Relaxed crystal structures

Ta4C3N (P63/mmc), relaxed in r2SCAN:
{"group": "P6_3/mmc", "cell": {"a": 3.081, "c": 21.462}, "sites": [["Ta", "4e", 0, 0, 0.1827], ["Ta", "4f", "1/3", "2/3", 0.0616], ["N", "2d", "1/3", "2/3", 0.75], ["C", "2a", 0, 0, 0], ["C", "4f", "1/3", "2/3", 0.6221]]}

Ta4BC3 (Cmcm), relaxed in r2SCAN:
{"group": "Cmcm", "cell": {"a": 3.172, "b": 35.932, "c": 3.139}, "sites": [["Ta", "4c", 0, 0.0359, 0.25], ["Ta", "4c", 0, 0.156, 0.25], ["Ta", "4c", 0, 0.28, 0.25], ["Ta", "4c", 0, 0.4061, 0.25], ["B", "4c", 0, 0.486, 0.25], ["C", "4c", 0, 0.0962, 0.25], ["C", "4c", 0, 0.2183, 0.25], ["C", "4c", 0, 0.344, 0.25]]}

Ti4C3N (C2/m), relaxed in r2SCAN:
{"group": "C2/m", "cell": {"a": 10.095, "b": 3.042, "c": 5.269, "beta": 100.06}, "sites": [["Ti", "4i", 0.1245, 0, 0.3742], ["Ti", "4i", 0.374, 0, 0.1256], ["N", "2a", 0, 0, 0], ["C", "2d", 0, 0.5, 0.5], ["C", "4i", 0.7507, 0, 0.2483]]}

Ti4C3N (I4/mmm), relaxed in r2SCAN:
{"group": "I4/mmm", "cell": {"a": 4.301, "c": 17.204}, "sites": [["Ti", "2a", 0, 0, 0], ["Ti", "2b", 0, 0, 0.5], ["Ti", "4e", 0, 0, 0.2502], ["Ti", "8g", 0, 0.5, 0.125], ["N", "4e", 0, 0, 0.1242], ["C", "4e", 0, 0, 0.3744], ["C", "4c", 0, 0.5, 0], ["C", "4d", 0, 0.5, 0.25]]}
